Relaxed point defects in Cu2LiAsS4 (I-4)

Each is one defect in a periodic cell, named by the atoms that it adds and removes. Nearby atoms may have rearranged, and its site needn't be the most stable one. Unless it was free, the lattice is the bulk crystal's, which may come from another functional.

One interstitial Li atom (As16Cu32Li17S64, charge +1), relaxed in r2SCAN:
129
Lattice="10.548 10.548 0 -10.548 10.548 0 0 10.548 10.7037" pbc="T T T"
Li -7.913 13.173 0.001
Li 2.634 13.174 0.001
S 1.332 4.052 1.37
S -1.303 6.52 1.382
S 3.974 6.506 1.37
S -3.958 9.303 1.375
S 1.323 9.306 1.376
S 6.596 9.356 1.389
S -6.592 11.772 1.374
S -1.306 11.774 1.38
S 3.978 11.792 1.386
S 9.276 11.855 1.362
S -3.991 14.515 1.354
S 1.307 14.583 1.377
S 6.594 14.597 1.377
S -1.316 17.022 1.394
S 3.965 17.065 1.381
S 1.314 19.866 1.368
Li -2.639 18.463 2.628
Cu 0.024 2.69 2.678
As -2.636 5.297 2.676
As 2.639 5.288 2.681
Cu -5.272 7.922 2.672
Cu 0.001 7.927 2.672
Cu 5.202 7.936 2.667
As -2.642 10.547 2.674
As 2.634 10.561 2.669
As 7.915 10.712 2.679
Cu -5.297 13.157 2.679
Cu 0.019 13.164 2.662
Cu 5.257 13.234 2.666
As -2.647 15.678 2.673
As 2.63 15.835 2.667
Cu 0.065 18.464 2.674
As 2.631 21.104 2.681
S 1.392 6.605 3.97
S -1.405 9.221 3.962
S 3.866 9.24 3.979
S -3.895 11.852 3.975
S 1.398 11.867 3.975
S 6.644 11.95 3.997
S -1.39 14.42 3.982
S -6.677 14.49 3.958
S 3.855 14.508 3.961
S 9.153 14.516 3.963
S -3.889 17.096 3.978
S 1.386 17.133 3.99
S 6.661 17.149 3.974
S -1.396 19.828 3.973
S 3.864 19.764 3.957
S 1.387 22.429 3.969
Li 0 10.53 5.343
Li 5.267 15.815 5.344
Cu -2.637 7.916 5.35
Cu 2.637 7.912 5.351
Li 5.274 10.55 5.355
Cu -2.649 13.147 5.375
Cu -7.909 13.189 5.354
Cu 2.638 13.191 5.35
Cu 7.923 13.233 5.375
Li -10.544 15.821 5.356
Li -5.306 15.782 5.386
Li -0.005 15.792 5.354
Cu -2.633 18.463 5.38
Cu 2.638 18.465 5.35
Li 0.033 21.114 5.393
Li 5.263 21.071 5.354
S 1.336 9.158 6.732
S -1.31 11.927 6.737
S 3.957 11.952 6.728
S -3.941 14.414 6.746
S 1.332 14.423 6.736
S 6.596 14.447 6.745
S -6.598 17.219 6.732
S -1.309 17.214 6.728
S 3.95 17.216 6.728
S 9.229 17.224 6.734
S -3.953 19.704 6.735
S 1.339 19.699 6.742
S 6.604 19.697 6.739
S -1.322 22.507 6.741
S 3.954 22.49 6.731
S 1.333 24.978 6.737
As 0.007 7.925 8.017
Cu -2.641 10.559 8.026
Cu 2.642 10.566 8.02
As -0.002 13.197 8.024
As 5.273 13.196 8.026
Cu -7.908 15.832 8.027
Cu -2.634 15.836 8.021
Cu 2.636 15.834 8.023
Cu 7.918 15.838 8.029
As -5.279 18.464 8.029
As 0.001 18.473 8.029
As 5.262 18.468 8.018
Cu -2.636 21.106 8.022
Cu 2.637 21.115 8.028
As 5.266 23.737 8.031
As 0.003 23.75 8.031
S 1.243 11.87 9.306
S -1.24 14.519 9.317
S 4.016 14.501 9.319
S -4.038 17.133 9.308
S 1.232 17.134 9.306
S 6.491 17.122 9.304
S -6.52 19.785 9.315
S -1.25 19.783 9.32
S 4.011 19.773 9.32
S 9.32 19.801 9.314
S -4.047 22.399 9.305
S 1.231 22.411 9.315
S 6.512 22.41 9.313
S -1.252 25.058 9.326
S 4.027 25.056 9.326
S 1.246 27.694 9.309
Li 7.905 18.456 10.588
Cu 0.01 10.578 10.693
Li -2.649 13.209 10.679
Cu -5.275 15.832 10.697
Cu 0.001 15.835 10.699
Cu 5.269 15.805 10.691
Li -2.639 18.446 10.699
Li 2.628 18.44 10.7
Li -7.906 18.455 10.701
Cu -5.271 21.092 10.699
Cu 0.005 21.093 10.697
Cu 5.243 21.105 10.669
Li -2.628 23.685 10.679
Cu 0.029 26.377 10.671

One Cu vacancy (As16Cu31Li16S64, charge -1), relaxed in r2SCAN:
127
Lattice="10.548 10.548 0 -10.548 10.548 0 0 10.548 10.7037" pbc="T T T"
Cu 0.023 5.283 0.047
Cu 5.275 5.275 -0.001
Li 2.638 7.897 0.003
Cu 5.275 10.546 0
Cu -5.273 10.55 0.002
Cu 5.276 15.819 0.003
Li -2.64 18.441 0.002
Li 2.628 18.442 -0.001
Cu -0.021 21.09 0.049
Li -7.937 13.185 0.064
Li 7.93 13.155 0.062
S 1.336 4.072 1.432
S -1.332 6.518 1.398
S 3.993 6.539 1.385
S -3.948 9.307 1.372
S 1.313 9.307 1.382
S 6.566 9.272 1.378
S -6.577 11.769 1.399
S -1.303 11.787 1.385
S 3.969 11.792 1.384
S 9.22 11.751 1.437
S -3.954 14.573 1.379
S 1.318 14.576 1.379
S 6.589 14.593 1.391
S -1.298 17.058 1.388
S 3.961 17.057 1.38
S 1.343 19.848 1.393
As 2.638 5.291 2.639
As 7.906 10.542 2.635
Cu -5.269 7.918 2.661
Cu -0.001 7.911 2.674
As -2.637 10.554 2.68
As 2.637 10.557 2.674
Cu -5.282 13.194 2.676
Cu 0.002 13.193 2.676
Cu 5.287 13.19 2.678
As -2.639 15.827 2.676
As 2.635 15.827 2.681
As 7.9 15.831 2.718
Cu -5.272 18.465 2.691
Cu 0.005 18.476 2.676
As 2.645 21.096 2.721
S 9.11 14.517 3.917
S 1.428 22.395 3.925
S 1.407 6.602 3.964
S -1.398 9.222 3.967
S 3.871 9.23 3.972
S 6.662 11.843 3.964
S -3.883 11.873 3.975
S 1.389 11.871 3.977
S -6.671 14.518 3.954
S -1.402 14.491 3.966
S 3.871 14.487 3.965
S -3.882 17.135 3.984
S 1.385 17.139 3.978
S 6.637 17.167 3.978
S 3.902 19.739 3.966
S -1.416 19.764 3.954
Li -0.011 5.239 5.291
Cu -7.9 13.159 5.305
Cu 7.906 13.21 5.308
Li 0.013 21.105 5.295
Cu -2.634 7.911 5.354
Cu 2.641 7.914 5.351
Li 0 10.536 5.363
Cu -2.63 13.182 5.361
Cu 2.636 13.187 5.362
Li -5.276 15.8 5.357
Li -0.002 15.802 5.364
Li 5.271 15.811 5.352
Cu -2.633 18.459 5.351
Cu 2.64 18.458 5.353
Li -5.273 21.089 5.357
Li 5.274 21.075 5.352
S 1.336 9.151 6.747
S -1.313 11.944 6.749
S 3.95 11.939 6.744
S -3.936 14.422 6.749
S 6.602 14.416 6.732
S -6.593 17.215 6.731
S -1.321 17.213 6.742
S 3.949 17.209 6.743
S 9.24 17.203 6.713
S -3.94 19.696 6.736
S 1.324 19.707 6.719
S 6.611 19.699 6.747
S -1.324 22.5 6.7
S 3.96 22.497 6.725
S 1.339 24.958 6.701
S 1.328 14.418 6.755
Cu -2.63 10.556 8.042
Cu 2.629 10.564 8.048
As 5.268 13.196 8.036
Cu -7.917 15.818 8.007
Cu -2.625 15.821 8.046
Cu 2.634 15.826 8.045
Cu 7.916 15.827 8.013
As -5.275 18.465 8.03
As 0.005 18.47 8.024
As 5.272 18.464 8.03
As 10.541 18.459 8.024
Cu -2.626 21.113 8.01
Cu 2.637 21.107 8.012
As -0.001 23.74 7.998
As 5.279 23.73 8.036
As -0.002 13.192 8.064
S 4.016 14.495 9.347
S -4.041 17.129 9.319
S 1.225 17.134 9.325
S 6.513 17.125 9.309
S -6.522 19.78 9.332
S -1.249 19.785 9.318
S 4.021 19.784 9.319
S 9.311 19.775 9.335
S -4.037 22.402 9.309
S 1.232 22.408 9.3
S 6.521 22.41 9.337
S -1.245 25.049 9.312
S 4.026 25.055 9.317
S 1.236 27.671 9.306
S 1.223 11.851 9.352
S -1.239 14.512 9.364
Li -2.634 18.443 10.701
Cu 0.004 21.101 10.695
Li -2.636 23.716 10.697
Li 2.633 23.719 10.695
Cu 0.001 26.366 10.696
